Relaxed structures from a DFT study of Y in place of Al at the 180° domain wall on (21-30) in wurtzite AlN

They can include metastable forms and reference structures, such as a clean host or a free molecule. Learned potentials proposed many of the starting structures, and made any amorphous part.

The defect with the wall at one place (Al107N108Y), relaxed in r2SCAN+rVV10:
216
Lattice="9.9454 0 0 0 8.2116 0 -0.0002 2.931 27.5021" pbc="T T T"
N 2.648 0.241 0.375
N 7.62 0.241 0.374
Al 4.562 0.253 0.381
Al 9.534 0.253 0.379
N 0.16 1.982 0.711
Al 2.075 1.97 0.715
N 5.133 1.983 0.713
Al 7.047 1.97 0.715
N 2.644 5.528 1.393
Al 4.563 5.53 1.402
N 7.615 5.528 1.393
Al 9.535 5.53 1.398
N 0.174 7.277 1.704
Al 2.059 7.272 1.697
N 5.146 7.278 1.707
Al 7.031 7.272 1.697
N 2.657 2.59 2.384
Al 4.546 2.588 2.379
N 7.629 2.59 2.383
Al 9.519 2.588 2.375
N 0.171 4.34 2.713
Al 2.062 4.346 2.712
N 5.143 4.34 2.721
Al 7.033 4.345 2.713
N 2.652 7.866 3.393
Al 4.547 7.868 3.399
N 7.624 7.866 3.393
Al 9.52 7.868 3.394
N 0.166 1.412 3.725
Al 2.062 1.411 3.732
N 5.138 1.413 3.733
Al 7.035 1.411 3.733
N 2.653 4.932 4.405
Al 4.547 4.931 4.41
N 7.623 4.931 4.407
Al 9.519 4.931 4.398
N 0.165 6.688 4.738
Al 2.063 6.69 4.741
N 5.138 6.689 4.746
Al 7.035 6.69 4.743
N 2.652 1.998 5.422
Al 4.548 1.998 5.423
N 7.623 1.998 5.423
Al 9.521 1.997 5.413
N 0.166 3.755 5.734
Al 2.062 3.757 5.751
N 5.137 3.756 5.757
Al 7.032 3.757 5.755
N 2.651 7.277 6.434
Al 4.547 7.277 6.437
N 7.622 7.276 6.437
Al 9.52 7.275 6.429
N 0.165 0.82 6.759
Al 2.062 0.824 6.772
N 5.136 0.824 6.777
Al 7.033 0.824 6.774
N 2.655 4.345 7.439
Al 4.548 4.344 7.447
N 7.619 4.345 7.445
Al 9.515 4.346 7.412
N 0.164 6.092 7.772
Al 2.062 6.099 7.783
N 5.135 6.102 7.79
Al 7.03 6.102 7.788
Al 9.523 1.406 8.447
N 2.647 1.412 8.467
Al 4.545 1.411 8.469
N 7.624 1.409 8.466
N 0.161 3.177 8.738
Al 2.056 3.176 8.788
N 5.14 3.171 8.8
Al 7.034 3.169 8.797
N 2.65 6.685 9.475
Al 4.547 6.688 9.482
N 7.62 6.683 9.483
Al 9.516 6.669 9.461
N 0.161 8.41 9.774
Al 2.057 8.44 9.813
N 5.138 8.446 9.82
Al 7.032 8.445 9.815
Al 9.521 3.758 10.419
N 2.663 3.781 10.468
Al 4.543 3.772 10.482
N 7.614 3.752 10.5
N 0.152 5.516 10.847
Al 2.058 5.523 10.837
N 5.142 5.523 10.843
Al 7.037 5.517 10.845
Al 9.518 9.021 11.443
N 2.663 9.011 11.508
Al 4.543 9.02 11.515
N 7.611 9.043 11.513
N 0.254 2.513 11.59
Al 2.106 2.569 11.787
N 5.067 2.585 11.845
Al 6.958 2.581 11.836
N 2.657 6.125 12.518
Al 4.541 6.122 12.527
N 7.617 6.099 12.549
Al 9.521 6.178 12.536
N 0.146 7.938 12.873
Al 2.048 7.875 12.877
N 5.144 7.872 12.886
Al 7.037 7.867 12.878
N 2.561 3.174 13.559
Al 4.513 3.173 13.565
N 7.388 3.164 13.557
Y 9.59 3.162 13.562
N 5.072 4.95 13.905
Al 6.958 4.943 13.909
Al 2.104 5.001 13.923
N 0.253 5.196 13.953
N 2.659 8.408 14.584
Al 4.532 8.429 14.592
N 7.619 8.449 14.584
Al 9.516 8.402 14.64
N 5.032 1.984 14.925
Al 6.95 1.964 14.898
Al 2.131 1.948 14.961
N 0.249 1.819 15.106
N 2.662 5.543 15.618
N 7.605 5.514 15.579
Al 4.559 5.558 15.601
Al 9.528 5.573 15.626
Al 2.054 7.262 15.943
N 5.144 7.282 15.933
Al 7.05 7.258 15.926
N 0.14 7.268 15.998
N 2.232 2.6 16.728
Al 5.197 2.595 16.704
N 7.116 2.565 16.672
Al 0.314 2.569 16.772
Al 2.768 4.334 17.045
N 4.68 4.342 17.029
Al 7.707 4.292 17.014
N 9.63 4.306 17.019
Al 0.261 7.888 17.748
N 2.182 7.881 17.718
Al 5.241 7.872 17.717
N 7.161 7.865 17.704
Al 2.78 9.615 18.045
N 4.659 9.616 18.041
Al 7.732 9.616 18.013
N 9.617 9.625 18.08
Al 0.273 4.932 18.695
N 2.164 4.942 18.707
Al 5.259 4.935 18.699
N 7.148 4.928 18.693
Al 2.763 6.695 19.038
N 4.656 6.686 19.04
Al 7.738 6.686 19.032
N 9.627 6.681 19.052
N 2.173 10.214 19.732
Al 5.253 10.213 19.727
N 7.145 10.211 19.714
Al 0.276 10.214 19.752
Al 2.761 3.761 20.057
N 4.659 3.761 20.051
Al 7.736 3.755 20.051
N 9.632 3.763 20.058
Al 0.276 7.274 20.741
N 2.173 7.278 20.734
Al 5.249 7.276 20.732
N 7.144 7.274 20.726
Al 2.762 9.036 21.075
N 4.659 9.034 21.07
Al 7.732 9.034 21.065
N 9.629 9.03 21.084
Al 0.275 4.347 21.747
N 2.172 4.347 21.746
Al 5.247 4.344 21.742
N 7.144 4.345 21.74
Al 2.762 6.104 22.083
N 4.658 6.102 22.08
Al 7.733 6.102 22.079
N 9.629 6.101 22.087
Al 0.273 9.621 22.769
N 2.171 9.624 22.765
Al 5.246 9.622 22.762
N 7.144 9.623 22.758
Al 2.762 3.172 23.092
N 4.657 3.171 23.092
Al 7.734 3.17 23.089
N 9.63 3.171 23.095
Al 0.274 6.69 23.773
N 2.171 6.689 23.773
Al 5.247 6.689 23.77
N 7.143 6.687 23.77
Al 2.762 8.445 24.108
N 4.657 8.446 24.11
Al 7.734 8.444 24.104
N 9.629 8.445 24.115
Al 0.275 3.756 24.788
N 2.165 3.762 24.782
Al 5.248 3.756 24.787
N 7.138 3.761 24.779
Al 2.763 5.513 25.125
N 4.652 5.511 25.118
Al 7.735 5.513 25.123
N 9.624 5.51 25.12
Al 0.277 9.041 25.807
N 2.163 9.035 25.798
Al 5.25 9.041 25.805
N 7.135 9.035 25.795
Al 2.747 10.783 26.101
N 4.666 10.785 26.108
Al 7.719 10.783 26.099
N 9.638 10.785 26.108
Al 0.262 6.131 26.787
N 2.176 6.119 26.79
Al 5.234 6.131 26.787
N 7.148 6.118 26.789
Al 2.749 7.849 27.122
Al 7.719 7.848 27.121
N 4.662 7.86 27.128
N 9.633 7.859 27.126

The defect with the wall at one place (Al107N108Y), relaxed in r2SCAN+rVV10:
216
Lattice="9.9454 0 0 0 8.2116 0 -0.0002 2.931 27.5021" pbc="T T T"
N 2.647 0.241 0.374
N 7.619 0.241 0.375
Al 4.56 0.252 0.38
Al 9.532 0.253 0.379
N 0.16 1.982 0.71
Al 2.074 1.97 0.714
N 5.132 1.983 0.712
Al 7.046 1.97 0.715
N 2.643 5.529 1.393
Al 4.562 5.53 1.401
N 7.614 5.528 1.393
Al 9.534 5.531 1.398
N 0.173 7.278 1.704
Al 2.059 7.272 1.697
N 5.146 7.278 1.707
Al 7.031 7.272 1.698
N 2.657 2.591 2.383
Al 4.546 2.588 2.378
N 7.629 2.591 2.383
Al 9.518 2.588 2.374
N 0.171 4.34 2.713
Al 2.062 4.346 2.712
N 5.143 4.34 2.72
Al 7.033 4.346 2.713
N 2.652 7.867 3.392
Al 4.548 7.868 3.398
N 7.624 7.867 3.393
Al 9.52 7.868 3.394
N 0.166 1.412 3.725
Al 2.063 1.412 3.732
N 5.139 1.414 3.732
Al 7.035 1.412 3.733
N 2.654 4.933 4.405
Al 4.548 4.932 4.41
N 7.624 4.932 4.407
Al 9.52 4.933 4.399
N 0.166 6.689 4.738
Al 2.064 6.691 4.742
N 5.139 6.69 4.746
Al 7.037 6.691 4.744
N 2.653 1.999 5.421
Al 4.549 1.999 5.423
N 7.625 2 5.423
Al 9.522 1.998 5.413
N 0.167 3.756 5.735
Al 2.064 3.759 5.752
N 5.139 3.757 5.758
Al 7.033 3.758 5.755
N 2.652 7.278 6.434
Al 4.549 7.278 6.438
N 7.625 7.278 6.437
Al 9.522 7.277 6.429
N 0.167 0.822 6.759
Al 2.064 0.825 6.771
N 5.138 0.825 6.777
Al 7.036 0.825 6.774
N 2.657 4.346 7.439
Al 4.551 4.345 7.447
N 7.621 4.347 7.446
Al 9.517 4.347 7.412
N 0.166 6.094 7.773
Al 2.065 6.101 7.783
N 5.138 6.103 7.79
Al 7.033 6.103 7.789
Al 9.526 1.409 8.447
N 2.65 1.414 8.467
Al 4.548 1.413 8.468
N 7.628 1.412 8.466
N 0.164 3.18 8.739
Al 2.06 3.178 8.788
N 5.143 3.172 8.8
Al 7.037 3.171 8.8
N 2.654 6.687 9.475
Al 4.551 6.689 9.482
N 7.623 6.685 9.484
Al 9.519 6.671 9.462
N 0.165 8.412 9.774
Al 2.061 8.442 9.812
N 5.142 8.448 9.818
Al 7.036 8.448 9.816
Al 9.524 3.762 10.42
N 2.668 3.783 10.469
Al 4.547 3.774 10.483
N 7.618 3.755 10.503
N 0.155 5.52 10.849
Al 2.061 5.525 10.838
N 5.146 5.525 10.845
Al 7.041 5.52 10.847
Al 9.522 9.023 11.441
N 2.668 9.011 11.505
Al 4.548 9.02 11.513
N 7.617 9.047 11.513
N 0.259 2.516 11.589
Al 2.113 2.569 11.788
N 5.072 2.585 11.844
Al 6.964 2.583 11.842
N 2.66 6.127 12.52
Al 4.545 6.122 12.531
Al 9.527 6.18 12.542
N 7.62 6.106 12.552
N 0.153 7.946 12.876
Al 2.056 7.88 12.876
N 5.15 7.874 12.883
Al 7.043 7.877 12.882
N 2.56 3.164 13.563
Al 4.525 3.17 13.562
N 7.396 3.166 13.562
Y 9.602 3.153 13.561
Al 6.963 4.946 13.903
Al 2.108 4.998 13.917
N 5.069 4.95 13.909
N 0.25 5.193 13.957
N 2.665 8.413 14.583
Al 4.543 8.424 14.588
Al 9.527 8.398 14.644
N 7.627 8.456 14.587
N 5.077 1.981 14.937
Al 6.964 1.982 14.946
Al 2.112 1.949 14.993
N 0.268 1.822 15.154
N 2.67 5.522 15.639
Al 4.542 5.527 15.633
N 7.623 5.505 15.594
Al 9.514 5.55 15.653
Al 2.058 7.262 15.934
N 5.139 7.268 15.924
Al 7.051 7.262 15.917
N 0.14 7.258 15.993
N 2.673 2.611 16.64
Al 4.565 2.614 16.624
N 7.613 2.579 16.605
Al 9.541 2.57 16.685
Al 2.071 4.33 16.948
N 5.148 4.342 16.945
Al 7.056 4.322 16.938
N 0.15 4.324 16.951
Al 0.261 7.89 17.741
N 2.177 7.877 17.711
Al 5.234 7.87 17.705
N 7.146 7.853 17.7
N 4.675 9.603 18.049
Al 2.759 9.599 18.06
Al 7.699 9.584 18.06
N 9.604 9.596 18.114
Al 0.255 4.939 18.736
N 2.172 4.941 18.723
Al 5.239 4.939 18.726
N 7.16 4.933 18.718
Al 2.761 6.685 19.029
N 4.648 6.685 19.034
Al 7.737 6.68 19.03
N 9.622 6.685 19.051
Al 0.274 10.211 19.746
N 2.165 10.216 19.726
Al 5.245 10.211 19.72
N 7.129 10.213 19.727
Al 2.758 3.762 20.047
N 4.649 3.755 20.049
Al 7.732 3.755 20.049
N 9.622 3.754 20.063
Al 0.272 7.278 20.741
N 2.169 7.279 20.728
Al 5.244 7.279 20.728
N 7.14 7.277 20.725
Al 2.757 9.034 21.074
N 4.652 9.034 21.07
Al 7.729 9.033 21.073
N 9.626 9.032 21.088
N 2.168 4.344 21.743
Al 5.243 4.342 21.743
N 7.139 4.343 21.741
Al 0.272 4.344 21.751
Al 2.756 6.103 22.078
N 4.654 6.101 22.076
Al 7.728 6.102 22.077
N 9.625 6.1 22.084
Al 0.27 9.621 22.771
N 2.168 9.624 22.763
Al 5.242 9.621 22.761
N 7.139 9.623 22.762
Al 2.758 3.171 23.091
N 4.654 3.17 23.092
Al 7.73 3.171 23.09
N 9.626 3.17 23.097
Al 0.27 6.689 23.772
N 2.168 6.688 23.769
Al 5.243 6.689 23.767
N 7.14 6.687 23.768
Al 2.759 8.444 24.106
N 4.654 8.445 24.109
Al 7.731 8.443 24.106
N 9.626 8.444 24.116
Al 0.272 3.756 24.789
N 2.163 3.761 24.781
Al 5.245 3.755 24.786
N 7.135 3.761 24.781
Al 2.76 5.513 25.123
N 4.65 5.51 25.117
Al 7.733 5.513 25.122
N 9.622 5.51 25.119
Al 0.275 9.04 25.807
N 2.161 9.035 25.797
Al 5.248 9.04 25.804
N 7.132 9.035 25.796
Al 2.745 10.783 26.1
N 4.664 10.785 26.107
Al 7.716 10.783 26.1
N 9.636 10.784 26.108
Al 0.26 6.131 26.786
N 2.175 6.119 26.789
Al 5.232 6.131 26.785
N 7.146 6.118 26.789
Al 2.747 7.849 27.122
Al 7.718 7.848 27.121
N 4.66 7.859 27.127
N 9.631 7.859 27.127
